Relaxed structures: P-3m1 Sc2C(0001) on Fm-3m Pt(111)

3 cells of Sc2C(0001) on 4 of Pt(111), with [01-10] along [10-1]; the film is strained by −3.3% and −3.3% in the plane and +0.7% along its normal. The learned potential PET-MAD placed the film on the substrate, for up to three pairs of terminations. DFT then relaxed up to 6 Å on each side of the interface, with the rest of the substrate held and the rest of the film rigid, and the same atoms of each slab alone.

The interface (9 C, 24 Pt and 18 Sc atoms), relaxed in r2SCAN+rVV10:
51
Lattice="5.5655 0 0 -2.7828 4.8199 0 0 0 40.96" pbc="T T F"
Pt 1.393 0.808 6.749
Pt 4.176 0.808 6.749
Pt 0.002 3.218 6.749
Pt 2.785 3.218 6.749
Pt 0.001 1.607 9.04
Pt 2.784 1.607 9.04
Pt -1.39 4.017 9.04
Pt 1.392 4.017 9.04
Pt 0 0 11.292
Pt 2.783 0 11.292
Pt -1.391 2.41 11.292
Pt 1.391 2.41 11.292
Pt 1.372 0.82 13.537
Pt 4.158 0.814 13.541
Pt -0.025 3.23 13.538
Pt 2.76 3.226 13.534
Pt -0.018 1.64 15.814
Pt 2.792 1.605 15.809
Pt -1.43 4.047 15.82
Pt 1.361 4.027 15.815
Pt 1.441 2.389 18.082
Pt 5.457 0.078 18.16
Pt -1.391 2.482 18.216
Pt -0.05 4.784 18.25
Sc 3.577 1.169 20.476
Sc 0.741 2.815 20.497
Sc -1.943 4.366 20.487
C 1.714 1.188 21.791
C -1.063 2.778 21.842
C 1.73 4.385 21.797
Sc -0.132 1.167 23.003
Sc 2.64 2.78 23.002
Sc -0.131 4.401 23.006
Sc 3.446 0.98 26.229
Sc 0.663 2.587 26.229
Sc -2.119 4.194 26.229
C 1.59 0.98 27.486
C -1.193 2.586 27.486
C 1.59 4.193 27.486
Sc -0.266 0.982 28.741
Sc 2.517 2.589 28.741
Sc -0.266 4.195 28.741
Sc 3.462 0.948 31.78
Sc 0.679 2.555 31.78
Sc -2.104 4.161 31.78
C 1.604 0.947 33.063
C -1.178 2.554 33.063
C 1.605 4.16 33.063
Sc -0.25 0.95 34.279
Sc 2.533 2.557 34.279
Sc -0.25 4.163 34.279

The strained slab of P-3m1 Sc2C(0001) alone (9 C and 18 Sc atoms), relaxed in r2SCAN+rVV10:
27
Lattice="5.5655 0 0 -2.7828 4.8199 0 0 0 26.88" pbc="T T F"
Sc -0.015 1.329 6.665
Sc 2.768 2.936 6.665
Sc -0.015 4.543 6.665
C 3.693 1.327 7.824
C 0.911 2.933 7.824
C -1.872 4.54 7.825
Sc 1.836 1.324 9.151
Sc -0.946 2.93 9.151
Sc 1.836 4.537 9.151
Sc 3.573 1.145 12.159
Sc 0.79 2.752 12.159
Sc -1.993 4.358 12.159
C 1.717 1.144 13.415
C -1.066 2.751 13.415
C 1.717 4.358 13.415
Sc -0.139 1.147 14.671
Sc 2.644 2.753 14.671
Sc -0.139 4.36 14.671
Sc 3.589 1.113 17.71
Sc 0.806 2.719 17.71
Sc -1.977 4.326 17.71
C 1.731 1.112 18.992
C -1.051 2.718 18.992
C 1.731 4.325 18.992
Sc -0.123 1.115 20.209
Sc 2.66 2.721 20.209
Sc -0.123 4.328 20.209
